Relaxed structures from a DFT study of O on N's site in ScAl7N8 (Cm)

They can include metastable forms and reference structures, such as a clean host or a free molecule. Learned potentials proposed many of the starting structures, and made any amorphous part.

A periodic cell (Al28N31OSc4, charge +1), relaxed in HSE06:
64
Lattice="-5.0116 6.3218 5.4805 5.0116 6.3218 -5.4805 -5.0257 6.3218 -5.484" pbc="T T T"
Al 0.019 11.027 -8.211
N -0.639 9.471 -7.411
Al -2.525 9.473 -7.312
Al -2.425 12.635 -7.288
N -0.512 12.635 -7.293
Al -2.525 15.798 -7.312
N -2.973 6.313 -5.474
Al 0.028 6.312 -5.453
N 1.978 6.313 -5.453
Sc 4.997 6.312 -5.468
N -3.038 9.474 -5.455
Sc -0.023 9.471 -5.479
N 2.046 9.473 -5.465
N -2.992 12.634 -5.476
N -3.038 15.794 -5.455
Al -4.989 9.475 -5.438
Al -4.988 15.794 -5.438
N -0.595 7.793 -4.479
Al -2.48 7.877 -4.539
Al 2.542 7.905 -4.528
N -5.611 7.988 -4.486
N -5.598 10.989 -4.5
Al -2.476 11.07 -4.526
N -0.588 11.141 -4.49
Al -2.477 14.198 -4.526
N -5.598 14.28 -4.5
N -5.611 17.281 -4.486
Al 0.036 4.704 -2.762
Al 0.034 7.923 -2.762
N -3.07 4.718 -2.718
N 1.92 4.763 -2.701
Al -4.993 7.921 -2.73
N -3.07 7.908 -2.717
N 1.919 7.863 -2.7
Al -4.994 11.042 -2.727
N -3.084 11.04 -2.715
Al 0.022 11.075 -2.724
Al -4.994 14.228 -2.726
N -3.083 14.23 -2.715
O -0.666 6.313 -1.981
N -5.651 9.476 -1.931
N -0.63 12.635 -1.919
Al -2.451 3.144 -1.808
N -0.53 3.172 -1.805
Al -2.607 6.313 -1.845
Al -2.452 9.482 -1.807
N -0.532 9.454 -1.805
Al -7.467 12.635 -1.817
N -5.549 12.635 -1.814
Al -2.517 12.635 -1.832
Al -4.98 6.312 0.045
N -3.001 6.312 0.013
Sc -0.02 6.313 -0.012
Sc -5.035 9.475 0.002
N -2.966 9.474 0.016
Al -7.492 11.07 0.941
Al -2.466 4.71 0.96
N -5.599 7.805 0.992
Al -2.466 7.914 0.959
Al -2.469 11.042 0.952
N -5.606 11.153 1.001
N -3.08 4.743 2.765
Al -4.989 7.872 2.757
N -3.08 7.882 2.764

A periodic cell (Al28N31OSc4, charge -1), relaxed in HSE06:
64
Lattice="-5.0116 6.3218 5.4805 5.0116 6.3218 -5.4805 -5.0257 6.3218 -5.484" pbc="T T T"
Al -0.079 11.011 -8.232
N -0.658 9.45 -7.393
Al -2.531 9.468 -7.306
N -0.554 12.64 -7.312
Al -2.553 12.717 -7.323
N -2.946 6.327 -5.48
N 1.988 6.338 -5.459
Al -4.975 9.496 -5.455
Sc -0.004 9.462 -5.464
N 2.071 9.516 -5.51
N -2.938 12.639 -5.455
Al -4.991 15.786 -5.478
N -3.023 15.809 -5.487
Sc -5.015 18.949 -5.488
Al 0.031 6.34 -5.404
N -3.02 9.472 -5.443
Al -0.054 12.642 -5.441
Al 2.615 7.963 -4.59
Al -2.448 7.873 -4.493
N -5.545 7.987 -4.523
N -5.562 11.002 -4.493
Al -2.477 11.077 -4.525
N -0.592 11.128 -4.493
Al -2.485 14.209 -4.53
N -5.613 14.29 -4.512
N -5.639 17.28 -4.524
N -0.556 7.813 -4.402
N -3.223 4.666 -2.792
N 2.124 8.025 -2.811
Al 0.009 4.735 -2.691
N 1.932 4.745 -2.712
Al -5.022 7.93 -2.731
N -3.081 7.871 -2.689
N -3.061 11.042 -2.709
Al -4.959 11.069 -2.743
Al 0.044 11.092 -2.743
Al -4.99 14.235 -2.745
N -3.081 14.243 -2.717
Al 0.222 7.896 -2.637
Al -7.458 9.547 -1.859
N -5.579 9.519 -1.906
N -0.617 12.635 -1.93
N -0.486 3.075 -1.83
Al -2.414 3.197 -1.844
Al -2.744 6.213 -1.801
Al -2.421 9.464 -1.819
N -0.508 9.533 -1.827
Al -2.503 12.645 -1.843
Al -7.432 12.655 -1.821
N -5.519 12.652 -1.792
O -1.127 5.58 -1.616
Sc 0.002 6.367 -0.149
Sc -5.029 9.5 0.032
N -2.969 9.483 0.002
N -3.136 6.34 0.058
Al -2.425 4.758 0.918
Al -2.48 7.912 0.944
Al -7.508 11.076 0.947
Al -2.479 11.05 0.943
N -5.617 7.826 0.992
N -5.615 11.172 1.036
N -3.048 4.79 2.746
Al -4.972 7.852 2.742
N -3.064 7.879 2.759

A periodic cell (Al28N31OSc4, charge -2, net moment 1 μB), relaxed in HSE06:
64
Lattice="-5.0116 6.3218 5.4805 5.0116 6.3218 -5.4805 -5.0257 6.3218 -5.484" pbc="T T T"
Al -0.093 11.033 -8.241
N -0.649 9.458 -7.392
Al -2.526 9.449 -7.324
N -0.594 12.649 -7.314
Al -2.589 12.664 -7.319
N 1.988 6.341 -5.458
Al -4.967 9.495 -5.456
N -3.014 9.478 -5.451
Sc 0.013 9.479 -5.474
N 2.083 9.517 -5.496
N -2.96 12.656 -5.452
Al -0.048 12.652 -5.462
Al -4.99 15.789 -5.482
N -3.022 15.821 -5.486
Al 0.033 6.339 -5.395
Al 2.583 7.96 -4.56
N -5.629 17.296 -4.551
Al -2.455 7.889 -4.517
N -5.576 7.994 -4.503
N -5.551 10.994 -4.463
Al -2.485 11.094 -4.533
N -0.597 11.144 -4.504
Al -2.492 14.219 -4.522
N -5.579 14.305 -4.494
N -0.572 7.828 -4.437
N -3.254 4.729 -2.822
N 1.998 4.698 -2.757
N 2.033 7.982 -2.773
Al 0.053 11.095 -2.755
Al -5.032 7.925 -2.722
N -3.106 7.9 -2.726
Al -4.952 11.062 -2.726
N -3.053 11.052 -2.706
Al -4.956 14.251 -2.736
N -3.05 14.288 -2.701
Al 0.06 4.799 -2.616
Al 0.095 7.842 -2.63
Al -7.492 9.523 -1.859
N -5.604 9.51 -1.892
N -0.611 12.629 -1.94
N -0.402 3.019 -1.828
Al -2.321 3.334 -1.82
Al -2.658 6.275 -1.801
Al -2.405 9.457 -1.823
N -0.494 9.556 -1.836
Al -7.418 12.648 -1.838
N -5.505 12.649 -1.784
Al -2.497 12.673 -1.847
O -1.287 5.219 -1.474
Sc -0.06 6.339 -0.2
N -2.971 9.481 -0.012
N -7.956 12.661 -0.022
N -3.136 6.35 0.059
Sc -5.037 9.518 0.053
Al -2.409 4.762 0.907
Al -2.44 7.914 0.917
Al -2.464 11.042 0.92
Al -7.515 11.094 0.95
N -5.616 7.827 0.982
N -5.617 11.19 1.081
N -3.04 4.782 2.738
Al -4.943 7.832 2.724
N -3.033 7.857 2.732
Sc -5.001 6.327 5.467

A periodic cell (Al28N31OSc4, net moment 1 μB), relaxed in HSE06:
64
Lattice="-5.0116 6.3218 5.4805 5.0116 6.3218 -5.4805 -5.0257 6.3218 -5.484" pbc="T T T"
Al 0.008 11.027 -8.226
N -0.63 9.46 -7.431
Al -2.513 9.466 -7.332
Al -2.437 12.607 -7.29
N -0.517 12.638 -7.312
Al -2.525 15.793 -7.303
N -2.964 6.31 -5.468
N 1.981 6.319 -5.454
Al -4.997 9.535 -5.484
N -3.028 9.468 -5.471
Sc -0.028 9.475 -5.497
N 2.035 9.475 -5.476
N -2.947 12.643 -5.467
Al 0.027 6.308 -5.417
Al -4.989 15.785 -5.44
N -3.029 15.804 -5.447
N -0.597 7.815 -4.493
Al -2.486 7.886 -4.541
Al 2.542 7.917 -4.528
N -5.614 8.014 -4.499
Al -2.475 11.067 -4.539
N -0.586 11.138 -4.494
Al -2.474 14.2 -4.525
N -5.595 14.271 -4.529
N -5.593 17.294 -4.511
N -5.635 10.979 -4.449
Al 0.01 7.947 -2.763
Al -5.005 14.211 -2.756
N -3.084 4.723 -2.702
N 1.978 4.738 -2.748
Al -5.016 7.941 -2.738
N -3.108 7.931 -2.73
N 1.906 7.857 -2.696
Al -5.005 11.037 -2.709
N -3.093 11.043 -2.724
Al 0.016 11.069 -2.728
N -3.101 14.214 -2.724
Al 0.067 4.719 -2.6
O -0.773 6.472 -2.002
N -5.654 9.478 -1.889
N -0.633 12.615 -1.923
Al -2.457 3.126 -1.822
N -0.561 3.073 -1.836
Al -2.625 6.343 -1.849
Al -2.459 9.488 -1.819
N -0.537 9.475 -1.811
Al -7.459 12.628 -1.813
N -5.545 12.629 -1.79
Al -2.52 12.632 -1.836
Sc 0.011 6.219 -0.068
Sc -0.009 0.013 0.006
Al -4.998 6.312 0.029
N -3.03 6.308 0.008
Sc -5.035 9.498 0.05
N -2.967 9.467 0.001
Al -2.448 7.902 0.942
Al -2.454 11.035 0.93
Al -2.483 4.71 0.964
N -5.595 7.801 0.981
Al -7.474 11.078 0.973
N -5.585 11.168 1.091
Al -4.989 7.84 2.741
N -3.09 4.739 2.776
N -3.072 7.866 2.757

A periodic cell (Al28N31OSc4, charge -3), relaxed in HSE06:
64
Lattice="-5.0116 6.3218 5.4805 5.0116 6.3218 -5.4805 -5.0257 6.3218 -5.484" pbc="T T T"
Al -0.079 11.06 -8.236
N -0.624 9.462 -7.391
Al -2.505 9.434 -7.342
Al -2.66 12.629 -7.322
N -0.637 12.654 -7.316
N 1.984 6.334 -5.459
Al -4.966 9.494 -5.457
N -3.008 9.482 -5.465
Sc 0.009 9.477 -5.467
N 2.071 9.51 -5.488
Al -0.042 12.653 -5.485
Al -4.984 15.797 -5.481
N -3.021 15.827 -5.479
Al 0.031 6.333 -5.384
N -2.968 12.661 -5.435
N -5.613 17.306 -4.559
Al -2.474 7.897 -4.525
N -5.61 7.997 -4.505
Al 2.552 7.955 -4.544
Al -2.49 11.1 -4.532
N -0.6 11.149 -4.508
Al -2.491 14.22 -4.518
N -5.56 14.312 -4.491
N -0.591 7.821 -4.442
N -5.542 10.988 -4.447
N 2.046 4.649 -2.792
N -3.241 4.788 -2.826
N -3.176 7.949 -2.77
N 1.975 7.97 -2.758
Al 0.059 11.097 -2.762
Al -5.066 7.924 -2.721
Al -4.947 11.053 -2.715
N -3.048 11.055 -2.699
Al -4.937 14.256 -2.735
N -3.038 14.3 -2.696
Al 0.1 4.813 -2.57
Al -0.004 7.791 -2.602
Al -7.518 9.512 -1.859
N -5.63 9.512 -1.881
N -0.606 12.628 -1.946
N -0.367 2.99 -1.826
Al -2.286 3.403 -1.802
Al -2.494 6.388 -1.799
Al -2.395 9.434 -1.831
N -0.481 9.571 -1.836
Al -7.409 12.64 -1.849
N -5.497 12.646 -1.78
Al -2.493 12.682 -1.85
O -1.336 5.083 -1.4
Sc -0.083 6.324 -0.218
Sc 0.008 0.018 -0.017
N -2.972 9.477 -0.025
N -7.959 12.666 -0.038
N -3.138 6.351 0.058
Sc -5.039 9.522 0.06
Al -2.405 4.764 0.887
Al -2.42 7.908 0.889
Al -2.448 11.029 0.906
N -5.611 7.824 0.976
Al -7.513 11.108 0.959
N -5.614 11.189 1.103
N -3.037 4.78 2.729
Al -4.924 7.821 2.712
N -3.012 7.842 2.715

A periodic cell (Al28N31OSc4, charge +1), relaxed in DD-RSH-CAM:
64
Lattice="-5.0116 6.3218 5.4805 5.0116 6.3218 -5.4805 -5.0257 6.3218 -5.484" pbc="T T T"
Al 0.014 11.024 -8.212
N -0.64 9.47 -7.412
Al -2.525 9.47 -7.314
Al -2.427 12.634 -7.292
N -0.515 12.635 -7.295
Al -2.524 15.798 -7.314
N -2.968 6.312 -5.473
N 1.978 6.313 -5.453
Sc 5 6.313 -5.471
N -3.036 9.472 -5.456
Sc -0.022 9.472 -5.48
N 2.048 9.472 -5.468
N -2.988 12.635 -5.479
N -3.036 15.798 -5.456
Al 0.027 6.313 -5.449
Al -4.988 9.473 -5.437
Al -4.988 15.796 -5.437
N -0.593 7.793 -4.473
Al -2.478 7.876 -4.535
Al 2.545 7.906 -4.528
N -5.61 7.987 -4.487
N -5.599 10.984 -4.502
Al -2.477 11.07 -4.526
N -0.59 11.143 -4.49
Al -2.478 14.2 -4.526
N -5.6 14.285 -4.502
N -5.611 17.282 -4.487
Al 0.031 4.709 -2.756
Al 0.031 7.916 -2.756
N -3.074 4.724 -2.713
N 1.913 4.761 -2.701
Al -4.997 7.923 -2.731
N -3.073 7.902 -2.714
N 1.914 7.864 -2.702
Al -4.994 11.041 -2.729
N -3.085 11.039 -2.715
Al 0.021 11.078 -2.726
Al -4.995 14.228 -2.729
N -3.085 14.23 -2.715
O -0.657 6.312 -1.966
N -5.651 9.477 -1.931
N -0.631 12.635 -1.92
Al -2.449 3.145 -1.811
N -0.53 3.174 -1.808
Al -2.6 6.313 -1.843
Al -2.448 9.48 -1.811
N -0.529 9.451 -1.808
Al -7.464 12.634 -1.818
N -5.547 12.635 -1.812
Al -2.518 12.635 -1.834
Al -4.984 6.313 0.045
N -3.001 6.313 0.011
Sc -0.018 6.313 -0.004
Sc -5.034 9.476 0.001
N -2.964 9.475 0.012
Al -7.49 11.072 0.946
Al -2.464 4.709 0.958
N -5.602 7.805 0.99
Al -2.465 7.917 0.958
Al -2.468 11.041 0.953
N -5.605 11.154 1.007
N -3.081 4.743 2.763
Al -4.991 7.869 2.754
N -3.082 7.881 2.763

A periodic cell (Al28N31OSc4, charge -1), relaxed in DD-RSH-CAM:
64
Lattice="-5.0116 6.3218 5.4805 5.0116 6.3218 -5.4805 -5.0257 6.3218 -5.484" pbc="T T T"
Al -0.075 11.011 -8.231
N -0.661 9.452 -7.395
Al -2.533 9.469 -7.308
N -0.563 12.64 -7.312
Al -2.56 12.712 -7.321
N -2.942 6.327 -5.477
N 1.993 6.338 -5.457
Al -4.973 9.495 -5.455
Sc -0.002 9.467 -5.467
N 2.075 9.515 -5.509
N -2.939 12.637 -5.451
Al -4.992 15.783 -5.479
N -3.021 15.811 -5.486
Al 0.035 6.339 -5.401
N -3.018 9.471 -5.442
Al -0.047 12.644 -5.443
Al 2.618 7.965 -4.585
Al -2.441 7.873 -4.491
N -5.544 7.989 -4.521
N -5.563 11.002 -4.495
Al -2.47 11.077 -4.526
N -0.589 11.135 -4.493
Al -2.482 14.208 -4.532
N -5.613 14.287 -4.511
N -5.637 17.277 -4.521
N -0.551 7.816 -4.407
N -3.221 4.666 -2.789
N 2.122 8.024 -2.809
Al -0.003 4.732 -2.687
N 1.922 4.742 -2.716
Al -5.019 7.927 -2.731
N -3.078 7.87 -2.689
N -3.064 11.042 -2.713
Al -4.961 11.067 -2.744
Al 0.044 11.101 -2.743
Al -4.994 14.235 -2.743
N -3.086 14.237 -2.722
Al 0.223 7.915 -2.636
Al -7.459 9.546 -1.861
N -5.582 9.517 -1.91
N -0.62 12.64 -1.93
N -0.495 3.073 -1.829
Al -2.421 3.189 -1.844
Al -2.734 6.209 -1.8
Al -2.421 9.467 -1.818
N -0.512 9.549 -1.826
N -5.523 12.65 -1.791
Al -2.505 12.643 -1.844
Al -7.434 12.658 -1.82
O -1.129 5.575 -1.616
Sc -0.001 6.367 -0.163
Sc -5.028 9.5 0.029
N -2.967 9.48 0.005
Sc -10.024 12.626 -0.008
N -3.128 6.336 0.057
Al -2.425 4.754 0.923
Al -2.476 7.91 0.945
Al -2.476 11.047 0.944
Al -7.507 11.075 0.95
N -5.616 7.824 0.991
N -5.616 11.172 1.037
N -3.047 4.791 2.749
Al -4.975 7.854 2.742
N -3.067 7.881 2.759

A periodic cell (Al28N31OSc4, charge -2, net moment 1 μB), relaxed in DD-RSH-CAM:
64
Lattice="-5.0116 6.3218 5.4805 5.0116 6.3218 -5.4805 -5.0257 6.3218 -5.484" pbc="T T T"
Al -0.088 11.032 -8.243
N -0.648 9.459 -7.395
Al -2.524 9.449 -7.327
N -0.593 12.648 -7.313
Al -2.588 12.662 -7.319
N 1.99 6.34 -5.457
Al -4.967 9.494 -5.454
N -3.013 9.477 -5.451
Sc 0.013 9.482 -5.478
N 2.084 9.519 -5.495
N -2.962 12.656 -5.451
Al -0.046 12.653 -5.46
Al -4.992 15.787 -5.481
N -3.022 15.82 -5.485
Al 0.033 6.339 -5.392
Al 2.585 7.962 -4.559
Al -2.453 7.888 -4.516
N -5.576 7.994 -4.503
N -5.553 10.992 -4.464
Al -2.483 11.095 -4.533
N -0.596 11.147 -4.503
Al -2.49 14.217 -4.522
N -5.581 14.302 -4.495
N -5.629 17.293 -4.549
N -0.571 7.831 -4.442
N -3.251 4.729 -2.821
N 1.994 4.696 -2.758
N 2.033 7.983 -2.774
Al 0.051 11.102 -2.755
Al -5.032 7.925 -2.724
N -3.106 7.897 -2.726
Al -4.954 11.061 -2.728
N -3.056 11.052 -2.708
Al -4.957 14.251 -2.738
N -3.053 14.285 -2.703
Al 0.054 4.795 -2.614
Al 0.097 7.857 -2.635
Al -7.491 9.523 -1.86
N -5.605 9.51 -1.894
N -0.612 12.633 -1.94
N -0.406 3.019 -1.826
Al -2.32 3.337 -1.817
Al -2.651 6.27 -1.799
Al -2.405 9.457 -1.823
N -0.496 9.565 -1.837
Al -7.418 12.649 -1.837
N -5.507 12.648 -1.784
Al -2.498 12.673 -1.848
O -1.286 5.222 -1.479
Sc -0.062 6.334 -0.2
N -2.97 9.48 -0.011
N -7.956 12.66 -0.02
N -3.133 6.347 0.058
Sc -5.036 9.517 0.051
Al -2.41 4.76 0.91
Al -2.441 7.914 0.918
Al -2.461 11.04 0.922
N -5.615 7.826 0.983
Al -7.514 11.094 0.95
N -5.618 11.188 1.08
N -3.042 4.783 2.741
Al -4.946 7.834 2.726
N -3.036 7.857 2.733
Sc -5.001 6.325 5.467

A periodic cell (Al28N31OSc4, charge -3), relaxed in DD-RSH-CAM:
64
Lattice="-5.0116 6.3218 5.4805 5.0116 6.3218 -5.4805 -5.0257 6.3218 -5.484" pbc="T T T"
Al -0.076 11.057 -8.238
N -0.623 9.461 -7.393
Al -2.503 9.434 -7.344
Al -2.659 12.627 -7.323
N -0.632 12.653 -7.315
N 1.986 6.334 -5.458
Al -4.965 9.493 -5.456
N -3.007 9.481 -5.465
Sc 0.01 9.48 -5.47
N 2.073 9.513 -5.486
Al -0.041 12.653 -5.481
Al -4.987 15.793 -5.481
N -3.022 15.825 -5.48
Al 0.031 6.333 -5.382
N -2.968 12.661 -5.434
N -5.612 17.302 -4.558
Al -2.471 7.895 -4.523
N -5.608 7.997 -4.506
Al 2.557 7.958 -4.544
Al -2.487 11.101 -4.532
N -0.6 11.15 -4.507
Al -2.488 14.217 -4.517
N -5.563 14.308 -4.491
N -0.59 7.823 -4.447
N -5.546 10.987 -4.449
N 2.045 4.646 -2.794
N -3.24 4.786 -2.828
N -3.175 7.946 -2.77
N 1.978 7.972 -2.76
Al 0.056 11.104 -2.76
Al -5.064 7.925 -2.724
Al -4.95 11.052 -2.719
N -3.052 11.055 -2.701
Al -4.938 14.256 -2.737
N -3.041 14.297 -2.697
Al 0.096 4.811 -2.569
Al 0.002 7.805 -2.61
Al -7.516 9.512 -1.86
N -5.63 9.512 -1.883
N -0.607 12.633 -1.946
Al -2.494 12.681 -1.851
N -0.371 2.992 -1.823
Al -2.282 3.413 -1.797
Al -2.496 6.379 -1.797
Al -2.395 9.433 -1.83
N -0.483 9.579 -1.837
Al -7.41 12.642 -1.847
N -5.5 12.645 -1.78
O -1.337 5.089 -1.408
Sc -0.083 6.319 -0.217
N -2.971 9.477 -0.024
N -7.96 12.665 -0.035
N -3.136 6.348 0.06
Sc -5.038 9.521 0.057
Al -2.406 4.763 0.892
Al -2.421 7.907 0.891
Al -2.444 11.025 0.908
N -5.61 7.824 0.978
Al -7.513 11.107 0.958
N -5.615 11.187 1.101
N -3.04 4.781 2.733
Al -4.929 7.826 2.716
N -3.016 7.843 2.717
Sc -5.004 6.338 5.464

A periodic cell (Al28N31OSc4, net moment 1 μB), relaxed in DD-RSH-CAM:
64
Lattice="-5.0116 6.3218 5.4805 5.0116 6.3218 -5.4805 -5.0257 6.3218 -5.484" pbc="T T T"
Al 0.008 11.026 -8.226
N -0.631 9.461 -7.431
Al -2.514 9.467 -7.332
Al -2.437 12.607 -7.29
N -0.518 12.639 -7.312
Al -2.525 15.794 -7.304
N -2.963 6.31 -5.467
N 1.982 6.319 -5.455
Al -4.998 9.536 -5.483
N -3.026 9.467 -5.469
Sc -0.027 9.474 -5.495
N 2.036 9.475 -5.476
N -2.95 12.645 -5.467
Al 0.026 6.309 -5.415
Al -4.99 15.785 -5.439
N -3.029 15.804 -5.447
N -0.597 7.814 -4.489
Al -2.484 7.885 -4.539
Al 2.543 7.919 -4.527
N -5.614 8.014 -4.499
Al -2.474 11.069 -4.539
N -0.588 11.138 -4.495
Al -2.471 14.199 -4.525
N -5.595 14.271 -4.528
N -5.593 17.293 -4.509
N -5.635 10.982 -4.45
Al 0.006 7.941 -2.76
Al -5.005 14.213 -2.755
N -3.084 4.726 -2.702
N 1.977 4.738 -2.749
Al -5.015 7.943 -2.739
N -3.108 7.929 -2.729
N 1.903 7.857 -2.695
Al -5.007 11.036 -2.712
N -3.094 11.043 -2.725
Al 0.015 11.069 -2.73
N -3.102 14.214 -2.724
Al 0.066 4.717 -2.604
O -0.771 6.472 -1.997
Al -2.617 6.344 -1.85
N -5.655 9.479 -1.891
N -0.634 12.614 -1.924
Al -2.454 3.126 -1.823
N -0.561 3.071 -1.837
Al -2.458 9.488 -1.819
N -0.537 9.473 -1.812
Al -7.458 12.628 -1.813
N -5.545 12.629 -1.791
Al -2.52 12.632 -1.838
Sc 0.008 6.224 -0.071
Sc -0.009 0.012 0.006
Al -4.999 6.312 0.031
N -3.028 6.308 0.007
Sc -5.034 9.495 0.049
N -2.964 9.468 0
Al -2.447 7.903 0.942
Al -2.452 11.034 0.93
Al -2.481 4.71 0.964
N -5.595 7.799 0.981
Al -7.474 11.079 0.974
N -5.587 11.168 1.089
Al -4.99 7.838 2.74
N -3.091 4.74 2.776
N -3.073 7.866 2.757
